Relaxed structures from a DFT study of these cases:
- MoF6 adsorbed on a full inhibitor layer of aniline (bound by aniline → C6H6N* + ½ H2; 2.0 per nm²) on bare W(110)
- the reaction MoF6 → MoF5* + F* at a full inhibitor layer of aniline (bound by aniline → C6H6N* + ½ H2; 2.0 per nm²) on bare W(110)
- the reaction MoF6 → MoF5* + F* at a full inhibitor layer of aniline (bound by aniline → C6H6N* + ½ H2; 2.0 per nm²), less one molecule per cell, on bare W(110)

They can include metastable forms and reference structures, such as a clean host or a free molecule. Learned potentials proposed many of the starting structures, and made any amorphous part.

A slab (C18F6H18MoN3W84), relaxed in r2SCAN+rVV10 with the first 42 atoms held:
130
Lattice="12.9382 0 0 -5.9863 11.47 0 0 0 25" pbc="T T F"
W 3.862 0.273 6
W 11.586 0.819 6
W 6.373 1.365 6
W 1.159 1.912 6
W 8.883 2.458 6
W 3.669 3.004 6
W -1.545 3.55 6
W 6.179 4.096 6
W 0.965 4.643 6
W 8.69 5.189 6
W 3.476 5.735 6
W -1.738 6.281 6
W 5.986 6.827 6
W 0.772 7.374 6
W 8.497 7.92 6
W 3.283 8.466 6
W -1.931 9.012 6
W 5.793 9.558 6
W 0.579 10.104 6
W -4.635 10.651 6
W 3.09 11.197 6
W 0 0 8.235
W 7.724 0.546 8.235
W 2.51 1.092 8.235
W 10.235 1.639 8.235
W 5.021 2.185 8.235
W -0.193 2.731 8.235
W 7.531 3.277 8.235
W 2.317 3.823 8.235
W 10.042 4.37 8.235
W 4.828 4.916 8.235
W -0.386 5.462 8.235
W 7.338 6.008 8.235
W 2.124 6.554 8.235
W -3.09 7.101 8.235
W 4.635 7.647 8.235
W -0.579 8.193 8.235
W 7.145 8.739 8.235
W 1.931 9.285 8.235
W -3.283 9.832 8.235
W 4.441 10.378 8.235
W -0.772 10.924 8.235
W 6.36 1.333 10.449
W 8.863 2.465 10.441
W 0.944 4.63 10.446
W 8.695 5.211 10.448
W -1.713 6.27 10.443
W 8.479 7.947 10.438
W 3.85 0.26 10.504
W 11.596 0.826 10.465
W 1.175 1.907 10.5
W 3.684 3.009 10.501
W -1.565 3.542 10.471
W 6.179 4.085 10.452
W 3.473 5.73 10.482
W 5.963 6.816 10.478
W 0.784 7.394 10.466
W 3.302 8.486 10.478
W -1.941 9.01 10.495
W 5.792 9.579 10.492
W 0.583 10.094 10.493
W -4.632 10.664 10.478
W 3.093 11.193 10.49
W 7.497 3.294 12.511
W 7.688 0.574 12.638
W 4.992 2.188 12.648
W -0.425 5.433 12.622
W 7.366 5.974 12.636
W 2.149 6.598 12.581
W -3.099 6.998 12.58
W 7.164 8.709 12.591
W 0.045 0.015 12.731
W 2.549 1.06 12.726
W 10.196 1.642 12.658
W -0.182 2.749 12.743
W 2.237 3.923 12.702
W 10.071 4.359 12.718
W 4.684 7.641 12.659
W -0.532 8.142 12.682
W 1.953 9.284 12.735
W 4.488 10.38 12.696
W -0.754 10.874 12.677
W 4.966 4.913 12.808
W -3.28 9.846 12.795
N 3.773 1.827 14.398
N 9.97 2.995 14.417
N -0.564 6.788 14.384
C 8.635 7.08 14.475
C 3.793 3.231 14.64
C 2.632 5.412 14.566
C 4.007 6.04 14.592
C -1.859 7.327 14.605
C -4.427 8.568 14.584
C 10.563 0.673 14.741
C 11.007 2.069 14.671
C -2.999 6.443 14.683
F 7.674 0.691 14.767
C 2.541 3.953 14.812
H 7.778 6.482 14.839
F -0.551 11.063 14.819
C 5.607 11.11 14.752
C 0.397 1.406 14.884
C -0.556 2.498 14.897
H 9.121 2.756 14.923
H 4.042 7.101 14.903
C -1.986 8.734 14.901
F 1.707 9.576 14.877
C 0.024 0.029 14.961
C 5.053 3.847 14.976
H 7.559 8.907 15.016
C -3.265 9.352 14.994
H 4.22 1.257 15.115
C 5.131 5.253 15.063
H 1.865 5.966 15.115
H 0.118 7.056 15.09
H 5.328 10.13 15.142
H 1.404 1.625 15.218
H 10.042 5.468 15.152
H 9.664 0.478 15.308
H 5.873 3.222 15.315
H -1.146 9.214 15.375
H -5.271 10.816 15.429
H -0.372 3.36 15.529
H 1.831 3.589 15.547
H 5.979 5.734 15.528
H -3.369 10.218 15.635
Mo 0.954 10.933 16.165
F 6.095 0.932 16.979
F 2.548 10.862 17.144
F 0.14 9.616 17.241

A slab (C18F6H18MoN3W84), relaxed in r2SCAN+rVV10 with the first 42 atoms held:
130
Lattice="12.9382 0 0 -5.9863 11.47 0 0 0 25" pbc="T T F"
W 3.862 0.273 6
W 11.586 0.819 6
W 6.373 1.365 6
W 1.159 1.912 6
W 8.883 2.458 6
W 3.669 3.004 6
W -1.545 3.55 6
W 6.179 4.096 6
W 0.965 4.643 6
W 8.69 5.189 6
W 3.476 5.735 6
W -1.738 6.281 6
W 5.986 6.827 6
W 0.772 7.374 6
W 8.497 7.92 6
W 3.283 8.466 6
W -1.931 9.012 6
W 5.793 9.558 6
W 0.579 10.104 6
W -4.635 10.651 6
W 3.09 11.197 6
W 0 0 8.235
W 7.724 0.546 8.235
W 2.51 1.092 8.235
W 10.235 1.639 8.235
W 5.021 2.185 8.235
W -0.193 2.731 8.235
W 7.531 3.277 8.235
W 2.317 3.823 8.235
W 10.042 4.37 8.235
W 4.828 4.916 8.235
W -0.386 5.462 8.235
W 7.338 6.008 8.235
W 2.124 6.554 8.235
W -3.09 7.101 8.235
W 4.635 7.647 8.235
W -0.579 8.193 8.235
W 7.145 8.739 8.235
W 1.931 9.285 8.235
W -3.283 9.832 8.235
W 4.441 10.378 8.235
W -0.772 10.924 8.235
W 8.857 2.459 10.448
W 0.942 4.635 10.442
W 8.693 5.206 10.447
W -1.713 6.274 10.443
W 8.481 7.947 10.435
W 3.851 0.257 10.514
W 11.597 0.826 10.46
W 6.359 1.321 10.466
W 1.176 1.908 10.499
W 3.684 3.009 10.498
W -1.565 3.544 10.467
W 6.178 4.082 10.452
W 3.471 5.732 10.472
W 5.963 6.814 10.471
W 0.78 7.401 10.469
W 3.301 8.493 10.476
W -1.935 9.019 10.509
W 5.791 9.579 10.48
W 0.589 10.1 10.487
W -4.63 10.663 10.473
W 3.087 11.191 10.493
W 7.489 3.295 12.505
W 10.218 1.634 12.629
W 4.991 2.194 12.639
W -0.423 5.444 12.624
W 7.362 5.97 12.63
W 2.151 6.577 12.562
W -3.103 7 12.574
W 4.683 7.641 12.631
W 7.15 8.706 12.581
W 0.051 0.017 12.722
W 7.661 0.513 12.745
W 2.548 1.065 12.713
W -0.178 2.76 12.737
W 2.231 3.927 12.702
W 10.073 4.365 12.717
W -0.537 8.16 12.691
W 4.508 10.39 12.692
W 4.959 4.911 12.812
W 2.004 9.299 12.777
W -3.302 9.827 12.788
W -0.754 10.893 12.776
N 3.767 1.872 14.381
N 9.993 2.99 14.385
N -0.591 6.796 14.388
C 8.597 7.04 14.446
C 11.052 2.085 14.628
C 3.78 3.274 14.621
C 2.6 5.435 14.559
C 3.971 6.072 14.58
C -1.905 7.292 14.612
C 8.45 8.528 14.567
C 10.608 0.691 14.704
F 7.809 1.237 14.685
C -3.034 6.398 14.663
C 5.64 11.123 14.746
C 2.52 3.979 14.809
H 7.742 6.427 14.798
F 2.043 8.969 14.771
F -1.026 11.072 14.8
C 0.429 1.414 14.872
C -0.519 2.514 14.884
H 9.159 2.731 14.908
H 3.997 7.135 14.885
C -2.068 8.685 14.917
C 0.053 0.038 14.96
C 5.036 3.892 14.98
H 7.492 8.852 15.001
C -3.333 9.307 14.99
H 4.209 1.3 15.099
C 5.098 5.298 15.065
H 9.998 5.418 15.125
H 1.827 5.992 15.099
H 0.079 7.11 15.091
H 5.344 10.148 15.139
H 1.438 1.631 15.202
Mo 1.01 10.828 15.249
H 9.707 0.509 15.272
H 5.852 3.267 15.33
H -1.23 9.168 15.387
H -5.243 10.822 15.422
H -0.341 3.372 15.524
H 5.936 5.793 15.533
H 1.825 3.606 15.555
H -3.43 10.187 15.612
F 0.256 9.437 16.326
F 2.599 10.816 16.266
F 6.292 0.658 16.443

A slab (C18F6H18MoN3W84, net moment 1.3 μB), relaxed in r2SCAN+rVV10 with the first 42 atoms held:
130
Lattice="12.9382 0 0 -5.9863 11.47 0 0 0 25" pbc="T T F"
W 3.862 0.273 6
W 11.586 0.819 6
W 6.373 1.365 6
W 1.159 1.912 6
W 8.883 2.458 6
W 3.669 3.004 6
W -1.545 3.55 6
W 6.179 4.096 6
W 0.965 4.643 6
W 8.69 5.189 6
W 3.476 5.735 6
W -1.738 6.281 6
W 5.986 6.827 6
W 0.772 7.374 6
W 8.497 7.92 6
W 3.283 8.466 6
W -1.931 9.012 6
W 5.793 9.558 6
W 0.579 10.104 6
W -4.635 10.651 6
W 3.09 11.197 6
W 0 0 8.235
W 7.724 0.546 8.235
W 2.51 1.092 8.235
W 10.235 1.639 8.235
W 5.021 2.185 8.235
W -0.193 2.731 8.235
W 7.531 3.277 8.235
W 2.317 3.823 8.235
W 10.042 4.37 8.235
W 4.828 4.916 8.235
W -0.386 5.462 8.235
W 7.338 6.008 8.235
W 2.124 6.554 8.235
W -3.09 7.101 8.235
W 4.635 7.647 8.235
W -0.579 8.193 8.235
W 7.145 8.739 8.235
W 1.931 9.285 8.235
W -3.283 9.832 8.235
W 4.441 10.378 8.235
W -0.772 10.924 8.235
W 8.86 2.462 10.444
W 0.942 4.634 10.443
W 8.693 5.205 10.449
W -1.713 6.272 10.44
W 8.48 7.947 10.434
W 3.852 0.258 10.511
W 11.596 0.824 10.461
W 6.364 1.318 10.468
W 1.176 1.908 10.498
W 3.684 3.009 10.497
W -1.565 3.545 10.465
W 6.178 4.082 10.453
W 3.472 5.731 10.474
W 5.964 6.813 10.474
W 0.783 7.401 10.468
W 3.301 8.493 10.477
W -1.937 9.018 10.503
W 5.79 9.578 10.483
W 0.585 10.096 10.488
W -4.632 10.664 10.474
W 3.084 11.188 10.497
W 7.494 3.293 12.507
W 10.214 1.634 12.628
W 4.989 2.19 12.639
W -0.425 5.439 12.624
W 7.364 5.972 12.635
W 2.15 6.581 12.56
W -3.103 6.998 12.574
W 4.683 7.641 12.636
W 7.156 8.707 12.585
W 0.051 0.017 12.722
W 7.668 0.513 12.709
W 2.545 1.068 12.717
W -0.181 2.758 12.738
W 2.232 3.925 12.699
W 10.074 4.363 12.717
W -0.542 8.152 12.677
W 4.504 10.389 12.703
W 4.961 4.91 12.81
W 1.999 9.295 12.792
W -3.297 9.833 12.784
W -0.768 10.887 12.76
N 3.762 1.869 14.381
N 9.983 2.987 14.386
N -0.574 6.802 14.383
C 8.616 7.056 14.455
C 11.04 2.079 14.627
C 3.781 3.27 14.623
C 2.608 5.436 14.557
C 3.981 6.068 14.578
C -1.882 7.313 14.598
C 8.476 8.545 14.568
C 10.596 0.683 14.705
F 7.772 1.22 14.679
C -3.014 6.419 14.667
C 5.633 11.118 14.747
C 2.524 3.981 14.808
H 7.761 6.448 14.813
F 2.017 8.99 14.791
F -0.94 11.106 14.792
C 0.419 1.414 14.881
C -0.532 2.51 14.886
H 9.147 2.725 14.904
H 4.01 7.132 14.883
C -2.032 8.71 14.908
C 0.046 0.037 14.96
C 5.038 3.885 14.982
H 7.52 8.874 15.003
C -3.304 9.328 14.984
H 4.211 1.292 15.094
C 5.105 5.29 15.065
H 10.025 5.444 15.138
H 1.837 5.995 15.095
H 0.098 7.114 15.085
H 5.34 10.146 15.149
H 1.426 1.633 15.213
H 9.701 0.499 15.282
H 5.853 3.258 15.332
H -1.199 9.186 15.398
H -5.248 10.823 15.422
Mo 1.055 10.838 15.424
H -0.357 3.369 15.525
H 1.824 3.61 15.549
H 5.945 5.782 15.533
H -3.404 10.203 15.613
F 2.676 10.812 16.411
F 0.271 9.444 16.482
F 6.319 0.684 16.585

A slab (C18F6H18MoN3W84), relaxed in r2SCAN+rVV10 with the first 42 atoms held:
130
Lattice="12.9382 0 0 -5.9863 11.47 0 0 0 25" pbc="T T F"
W 3.862 0.273 6
W 11.586 0.819 6
W 6.373 1.365 6
W 1.159 1.912 6
W 8.883 2.458 6
W 3.669 3.004 6
W -1.545 3.55 6
W 6.179 4.096 6
W 0.965 4.643 6
W 8.69 5.189 6
W 3.476 5.735 6
W -1.738 6.281 6
W 5.986 6.827 6
W 0.772 7.374 6
W 8.497 7.92 6
W 3.283 8.466 6
W -1.931 9.012 6
W 5.793 9.558 6
W 0.579 10.104 6
W -4.635 10.651 6
W 3.09 11.197 6
W 0 0 8.235
W 7.724 0.546 8.235
W 2.51 1.092 8.235
W 10.235 1.639 8.235
W 5.021 2.185 8.235
W -0.193 2.731 8.235
W 7.531 3.277 8.235
W 2.317 3.823 8.235
W 10.042 4.37 8.235
W 4.828 4.916 8.235
W -0.386 5.462 8.235
W 7.338 6.008 8.235
W 2.124 6.554 8.235
W -3.09 7.101 8.235
W 4.635 7.647 8.235
W -0.579 8.193 8.235
W 7.145 8.739 8.235
W 1.931 9.285 8.235
W -3.283 9.832 8.235
W 4.441 10.378 8.235
W -0.772 10.924 8.235
W 6.176 4.09 10.444
W 0.941 4.634 10.437
W -1.714 6.278 10.432
W 8.485 7.947 10.432
W 3.858 0.256 10.504
W 11.589 0.816 10.478
W 6.374 1.365 10.483
W 1.174 1.897 10.485
W 8.86 2.465 10.475
W 3.687 3.01 10.496
W -1.565 3.535 10.464
W 8.683 5.187 10.453
W 3.468 5.737 10.472
W 5.965 6.812 10.46
W 0.775 7.381 10.453
W 3.309 8.482 10.465
W -1.94 9.013 10.495
W 5.786 9.579 10.502
W 0.584 10.114 10.487
W -4.629 10.661 10.464
W 3.098 11.198 10.504
W -0.42 5.458 12.619
W 7.349 6.017 12.592
W 2.142 6.557 12.581
W -3.102 6.996 12.58
W 4.644 7.619 12.643
W 7.199 8.729 12.561
W 0.043 0.003 12.746
W 7.684 0.574 12.748
W 2.534 1.044 12.697
W 10.238 1.604 12.678
W 4.984 2.219 12.65
W -0.16 2.748 12.72
W 7.476 3.338 12.669
W 2.234 3.904 12.68
W 10.119 4.371 12.663
W -0.571 8.16 12.687
W 1.946 9.277 12.653
W -0.769 10.891 12.704
W 4.925 4.968 12.783
W -3.281 9.842 12.793
W 4.503 10.381 12.78
N 3.715 1.767 14.372
N 10.069 3.086 14.363
N -0.592 6.789 14.39
F 4.619 8.796 14.359
C 8.601 7.084 14.475
C 3.696 3.162 14.626
F 7.628 3.643 14.633
C 2.525 5.322 14.588
C -1.885 7.326 14.624
C -4.448 8.579 14.569
C 11.094 2.178 14.656
C 3.863 5.983 14.683
C -3.033 6.451 14.692
C 10.619 0.814 14.819
C 0.47 1.467 14.828
C 2.449 3.868 14.804
F 1.734 8.433 14.763
Mo 1.312 10.492 14.76
F 7.504 1.048 14.875
C -0.462 2.585 14.862
H 9.206 2.934 14.885
C 4.958 3.787 14.906
H 7.745 6.503 14.86
C -2.018 8.729 14.942
F -0.642 11.086 14.881
C 5.632 11.237 14.9
C 0.056 0.111 14.997
C 5.015 5.194 15.045
H 0.118 7.116 15.044
H 7.532 8.933 14.979
C -3.291 9.35 15.011
H 4.188 1.194 15.066
H 1.489 1.656 15.133
H 9.996 5.47 15.146
H 1.721 5.856 15.098
H 3.855 7 15.066
H 5.797 3.184 15.226
H 9.693 0.673 15.36
H -1.182 9.223 15.413
H 5.34 10.301 15.353
H -0.261 3.446 15.492
H 1.721 3.484 15.505
H 5.872 5.66 15.509
H -5.239 10.892 15.457
H -3.402 10.228 15.635
F 2.761 10.417 15.988

A slab (C18F6H18MoN3W84, net moment 0.9 μB), relaxed in r2SCAN+rVV10 with the first 42 atoms held:
130
Lattice="12.9382 0 0 -5.9863 11.47 0 0 0 25" pbc="T T F"
W 3.862 0.273 6
W 11.586 0.819 6
W 6.373 1.365 6
W 1.159 1.912 6
W 8.883 2.458 6
W 3.669 3.004 6
W -1.545 3.55 6
W 6.179 4.096 6
W 0.965 4.643 6
W 8.69 5.189 6
W 3.476 5.735 6
W -1.738 6.281 6
W 5.986 6.827 6
W 0.772 7.374 6
W 8.497 7.92 6
W 3.283 8.466 6
W -1.931 9.012 6
W 5.793 9.558 6
W 0.579 10.104 6
W -4.635 10.651 6
W 3.09 11.197 6
W 0 0 8.235
W 7.724 0.546 8.235
W 2.51 1.092 8.235
W 10.235 1.639 8.235
W 5.021 2.185 8.235
W -0.193 2.731 8.235
W 7.531 3.277 8.235
W 2.317 3.823 8.235
W 10.042 4.37 8.235
W 4.828 4.916 8.235
W -0.386 5.462 8.235
W 7.338 6.008 8.235
W 2.124 6.554 8.235
W -3.09 7.101 8.235
W 4.635 7.647 8.235
W -0.579 8.193 8.235
W 7.145 8.739 8.235
W 1.931 9.285 8.235
W -3.283 9.832 8.235
W 4.441 10.378 8.235
W -0.772 10.924 8.235
W 6.176 4.09 10.444
W 0.941 4.634 10.437
W -1.715 6.277 10.432
W 8.486 7.947 10.433
W 3.859 0.258 10.501
W 11.588 0.814 10.478
W 6.375 1.363 10.487
W 1.172 1.898 10.484
W 8.861 2.466 10.471
W 3.687 3.01 10.496
W -1.565 3.534 10.464
W 8.683 5.187 10.453
W 3.468 5.736 10.474
W 5.965 6.811 10.46
W 0.777 7.382 10.456
W 3.31 8.482 10.466
W -1.94 9.012 10.495
W 5.788 9.578 10.501
W 0.584 10.11 10.492
W -4.629 10.661 10.463
W 3.097 11.199 10.502
W -0.421 5.455 12.616
W 7.351 6.015 12.593
W 2.142 6.561 12.585
W -3.101 6.993 12.582
W 4.646 7.618 12.643
W 7.203 8.728 12.56
W 0.045 0.001 12.744
W 7.675 0.579 12.726
W 2.533 1.046 12.695
W 10.231 1.599 12.672
W 4.977 2.22 12.655
W -0.164 2.747 12.719
W 7.474 3.333 12.671
W 2.233 3.905 12.68
W 10.114 4.367 12.664
W -0.572 8.154 12.685
W 1.954 9.291 12.668
W -0.773 10.89 12.702
W 4.926 4.97 12.783
W -3.277 9.844 12.79
W 4.509 10.381 12.782
N 3.708 1.762 14.375
N 10.066 3.074 14.359
N -0.589 6.783 14.389
F 4.624 8.789 14.359
C 8.605 7.089 14.479
C 11.092 2.165 14.643
C 3.689 3.157 14.629
F 7.62 3.607 14.638
C 2.525 5.32 14.589
C -1.88 7.325 14.621
C -4.44 8.583 14.573
C 3.864 5.98 14.686
C -3.031 6.454 14.697
C 10.619 0.794 14.806
C 0.47 1.464 14.831
C 2.445 3.866 14.804
F 1.744 8.396 14.791
Mo 1.32 10.447 14.812
F 7.554 0.999 14.855
C -0.467 2.577 14.862
H 9.205 2.92 14.884
C 4.952 3.78 14.906
H 7.748 6.511 14.864
C -2.004 8.732 14.921
F -0.626 11.093 14.865
C 5.641 11.225 14.891
C 0.062 0.107 14.995
C 5.013 5.187 15.046
H 0.123 7.111 15.04
H 7.543 8.941 14.983
C -3.278 9.355 15.001
H 4.179 1.188 15.07
H 1.488 1.658 15.138
H 9.998 5.473 15.149
H 1.722 5.856 15.098
H 3.857 6.996 15.072
H 5.79 3.176 15.228
H 9.701 0.652 15.361
H -1.164 9.224 15.391
H 5.353 10.289 15.35
H -0.275 3.437 15.495
H 1.713 3.486 15.503
H 5.872 5.649 15.508
H -5.23 10.89 15.454
H -3.383 10.235 15.624
F 2.768 10.392 16.05

A slab (C12F6H12MoN2W84), relaxed in r2SCAN+rVV10 with the first 42 atoms held:
117
Lattice="12.9382 0 0 -5.9863 11.47 0 0 0 25" pbc="T T F"
W 3.862 0.273 6
W 11.586 0.819 6
W 6.373 1.365 6
W 1.159 1.912 6
W 8.883 2.458 6
W 3.669 3.004 6
W -1.545 3.55 6
W 6.179 4.096 6
W 0.965 4.643 6
W 8.69 5.189 6
W 3.476 5.735 6
W -1.738 6.281 6
W 5.986 6.827 6
W 0.772 7.374 6
W 8.497 7.92 6
W 3.283 8.466 6
W -1.931 9.012 6
W 5.793 9.558 6
W 0.579 10.104 6
W -4.635 10.651 6
W 3.09 11.197 6
W 0 0 8.235
W 7.724 0.546 8.235
W 2.51 1.092 8.235
W 10.235 1.639 8.235
W 5.021 2.185 8.235
W -0.193 2.731 8.235
W 7.531 3.277 8.235
W 2.317 3.823 8.235
W 10.042 4.37 8.235
W 4.828 4.916 8.235
W -0.386 5.462 8.235
W 7.338 6.008 8.235
W 2.124 6.554 8.235
W -3.09 7.101 8.235
W 4.635 7.647 8.235
W -0.579 8.193 8.235
W 7.145 8.739 8.235
W 1.931 9.285 8.235
W -3.283 9.832 8.235
W 4.441 10.378 8.235
W -0.772 10.924 8.235
W 6.364 1.335 10.447
W 0.936 4.65 10.449
W 3.843 0.285 10.485
W 11.592 0.823 10.47
W 1.16 1.918 10.498
W 8.856 2.454 10.46
W 3.675 3.019 10.49
W -1.578 3.539 10.469
W 6.184 4.08 10.454
W 8.697 5.196 10.465
W 3.463 5.732 10.48
W -1.74 6.286 10.47
W 5.977 6.81 10.478
W 0.78 7.405 10.478
W 8.502 7.918 10.457
W 3.313 8.468 10.463
W -1.932 9.015 10.483
W 5.806 9.574 10.479
W 0.586 10.105 10.482
W -4.619 10.658 10.469
W 3.087 11.187 10.488
W 7.48 3.257 12.511
W 10.177 1.631 12.642
W -0.431 5.454 12.579
W 7.394 6.008 12.637
W 2.097 6.564 12.649
W -3.073 7.095 12.628
W 4.708 7.635 12.606
W 7.198 8.695 12.593
W -0.774 10.929 12.62
W 2.521 1.129 12.662
W 4.99 2.201 12.66
W -0.198 2.741 12.744
W 2.228 3.922 12.716
W 10.082 4.38 12.732
W -0.59 8.171 12.718
W 2.034 9.285 12.668
W -3.285 9.767 12.656
W 4.511 10.383 12.715
W -5.93 11.454 12.724
W 7.633 0.497 12.771
W 4.968 4.907 12.756
F -2.414 10.571 14.288
N 3.793 1.792 14.397
N 9.998 2.988 14.399
F 2.025 8.221 14.515
C 11.033 2.044 14.631
C 2.691 5.375 14.603
C 4.059 6.013 14.581
C 10.57 0.646 14.718
C 3.852 3.184 14.667
C 5.611 11.075 14.743
F 7.639 0.623 14.804
C 2.61 3.916 14.822
C 0.417 1.343 14.908
C -0.526 2.45 14.892
H 9.168 2.779 14.947
C 5.125 3.81 14.917
H 4.099 7.069 14.901
F -0.45 8.507 14.902
Mo 0.852 10.02 14.858
C 5.219 5.23 14.975
C -5.952 11.443 14.972
H 4.225 1.163 15.078
H 5.318 10.095 15.128
H 1.425 1.559 15.24
H 5.963 3.192 15.226
H 1.926 5.921 15.161
H 9.656 0.457 15.273
H 6.091 5.714 15.399
H -5.256 10.726 15.385
H -0.349 3.304 15.539
H 1.89 3.536 15.539
F -0.479 11.104 15.687
F 2.298 10.104 16.092

A slab (C12F6H12MoN2W84), relaxed in r2SCAN+rVV10 with the first 42 atoms held:
117
Lattice="12.9382 0 0 -5.9863 11.47 0 0 0 25" pbc="T T F"
W 3.862 0.273 6
W 11.586 0.819 6
W 6.373 1.365 6
W 1.159 1.912 6
W 8.883 2.458 6
W 3.669 3.004 6
W -1.545 3.55 6
W 6.179 4.096 6
W 0.965 4.643 6
W 8.69 5.189 6
W 3.476 5.735 6
W -1.738 6.281 6
W 5.986 6.827 6
W 0.772 7.374 6
W 8.497 7.92 6
W 3.283 8.466 6
W -1.931 9.012 6
W 5.793 9.558 6
W 0.579 10.104 6
W -4.635 10.651 6
W 3.09 11.197 6
W 0 0 8.235
W 7.724 0.546 8.235
W 2.51 1.092 8.235
W 10.235 1.639 8.235
W 5.021 2.185 8.235
W -0.193 2.731 8.235
W 7.531 3.277 8.235
W 2.317 3.823 8.235
W 10.042 4.37 8.235
W 4.828 4.916 8.235
W -0.386 5.462 8.235
W 7.338 6.008 8.235
W 2.124 6.554 8.235
W -3.09 7.101 8.235
W 4.635 7.647 8.235
W -0.579 8.193 8.235
W 7.145 8.739 8.235
W 1.931 9.285 8.235
W -3.283 9.832 8.235
W 4.441 10.378 8.235
W -0.772 10.924 8.235
W 6.356 1.337 10.448
W 6.19 4.081 10.446
W 0.936 4.639 10.441
W 3.842 0.292 10.46
W 11.583 0.821 10.474
W 1.154 1.908 10.496
W 8.861 2.464 10.452
W 3.671 3.014 10.49
W -1.576 3.542 10.471
W 8.701 5.204 10.461
W 3.468 5.717 10.477
W -1.734 6.294 10.471
W 5.984 6.812 10.478
W 0.791 7.408 10.493
W 8.505 7.919 10.463
W 3.31 8.454 10.484
W -1.928 9.031 10.472
W 5.802 9.573 10.484
W 0.593 10.089 10.485
W -4.63 10.66 10.466
W 3.081 11.182 10.499
W 7.491 3.298 12.51
W 4.97 2.216 12.645
W -0.426 5.452 12.571
W 7.404 6.005 12.639
W -3.063 7.096 12.632
W 4.753 7.623 12.598
W 7.191 8.684 12.608
W -3.3 9.814 12.603
W -0.832 10.927 12.643
W 7.614 0.544 12.679
W 2.522 1.061 12.669
W 10.164 1.644 12.655
W -0.192 2.735 12.745
W 2.236 3.907 12.709
W 10.087 4.394 12.725
W 2.079 6.504 12.657
W 4.506 10.403 12.718
W 4.975 4.916 12.751
W -0.591 8.219 12.75
W 2.079 9.248 12.768
W -5.947 11.442 12.756
F 2.11 7.748 14.297
N 3.769 1.721 14.377
N 9.993 3.041 14.402
C 2.719 5.282 14.643
C 4.083 5.919 14.633
C 11.011 2.088 14.657
C 3.852 3.096 14.668
F 2.745 9.938 14.74
Mo 0.676 10.262 14.696
F 7.461 0.691 14.827
C 10.527 0.711 14.754
C 2.629 3.836 14.824
F -0.281 8.422 14.807
F -1.248 10.839 14.841
C 5.536 11.11 14.774
C 0.383 1.348 14.909
C -0.537 2.475 14.891
C 5.142 3.703 14.881
H 4.219 1.08 15.027
H 9.159 2.855 14.953
C 5.243 5.127 14.978
H 4.121 6.969 14.956
C 6.922 11.456 14.99
H 1.396 1.54 15.24
H 5.974 3.077 15.192
H 1.953 5.816 15.2
H 5.231 10.148 15.187
H 9.59 0.543 15.273
H 6.121 5.589 15.413
H -5.339 10.733 15.424
H -0.341 3.327 15.534
H 1.884 3.442 15.506
F 0.778 10.219 16.621

A slab (C12F6H12MoN2W84), relaxed in r2SCAN+rVV10 with the first 42 atoms held:
117
Lattice="12.9382 0 0 -5.9863 11.47 0 0 0 25" pbc="T T F"
W 3.862 0.273 6
W 11.586 0.819 6
W 6.373 1.365 6
W 1.159 1.912 6
W 8.883 2.458 6
W 3.669 3.004 6
W -1.545 3.55 6
W 6.179 4.096 6
W 0.965 4.643 6
W 8.69 5.189 6
W 3.476 5.735 6
W -1.738 6.281 6
W 5.986 6.827 6
W 0.772 7.374 6
W 8.497 7.92 6
W 3.283 8.466 6
W -1.931 9.012 6
W 5.793 9.558 6
W 0.579 10.104 6
W -4.635 10.651 6
W 3.09 11.197 6
W 0 0 8.235
W 7.724 0.546 8.235
W 2.51 1.092 8.235
W 10.235 1.639 8.235
W 5.021 2.185 8.235
W -0.193 2.731 8.235
W 7.531 3.277 8.235
W 2.317 3.823 8.235
W 10.042 4.37 8.235
W 4.828 4.916 8.235
W -0.386 5.462 8.235
W 7.338 6.008 8.235
W 2.124 6.554 8.235
W -3.09 7.101 8.235
W 4.635 7.647 8.235
W -0.579 8.193 8.235
W 7.145 8.739 8.235
W 1.931 9.285 8.235
W -3.283 9.832 8.235
W 4.441 10.378 8.235
W -0.772 10.924 8.235
W 0.934 4.653 10.449
W 3.847 0.296 10.468
W 11.591 0.823 10.475
W 6.361 1.328 10.454
W 1.161 1.914 10.503
W 8.857 2.451 10.462
W 3.67 3.023 10.492
W -1.581 3.538 10.47
W 6.185 4.073 10.456
W 8.693 5.194 10.461
W 3.462 5.727 10.48
W -1.745 6.286 10.467
W 5.981 6.801 10.477
W 0.784 7.412 10.475
W 8.498 7.912 10.459
W 3.324 8.465 10.471
W -1.938 9.031 10.462
W 5.814 9.575 10.473
W 0.589 10.093 10.48
W -4.625 10.666 10.466
W 3.093 11.182 10.511
W 7.49 3.248 12.529
W 4.997 2.198 12.64
W -0.443 5.444 12.569
W 7.39 6.001 12.628
W -3.115 7.078 12.628
W 4.724 7.587 12.575
W 7.17 8.692 12.59
W -3.311 9.821 12.583
W 7.63 0.487 12.723
W 2.545 1.09 12.695
W 10.179 1.624 12.672
W -0.189 2.753 12.737
W 2.226 3.945 12.718
W 10.077 4.385 12.724
W 2.064 6.559 12.665
W -0.627 8.21 12.688
W 2.06 9.225 12.709
W -0.845 10.906 12.662
W 4.962 4.883 12.777
W 4.532 10.444 12.779
W -5.934 11.443 12.752
N 3.795 1.849 14.376
N 10.017 3.029 14.403
F 3.467 9.718 14.373
F 1.829 8.042 14.531
C 11.068 2.103 14.639
C 3.84 3.243 14.647
C 2.662 5.405 14.616
C 4.028 6.048 14.589
Mo 0.524 9.792 14.676
F 7.584 0.167 14.806
C 10.628 0.701 14.764
C 2.588 3.95 14.823
F -0.67 8.169 14.821
C 5.688 11.147 14.833
C 0.465 1.45 14.898
C -0.497 2.534 14.891
H 4.056 7.103 14.902
F -1.015 11.045 14.885
C 0.105 0.077 15
H 9.202 2.841 14.981
C 5.102 3.866 14.955
C 5.187 5.278 15.006
H 4.233 1.24 15.064
H 1.476 1.683 15.205
H 1.9 5.942 15.182
H 9.707 0.505 15.305
H 5.939 3.247 15.262
H 5.433 10.193 15.277
H 6.057 5.774 15.42
H -5.169 10.853 15.421
H -0.326 3.406 15.512
H 1.885 3.567 15.556
F 0.853 9.674 16.571
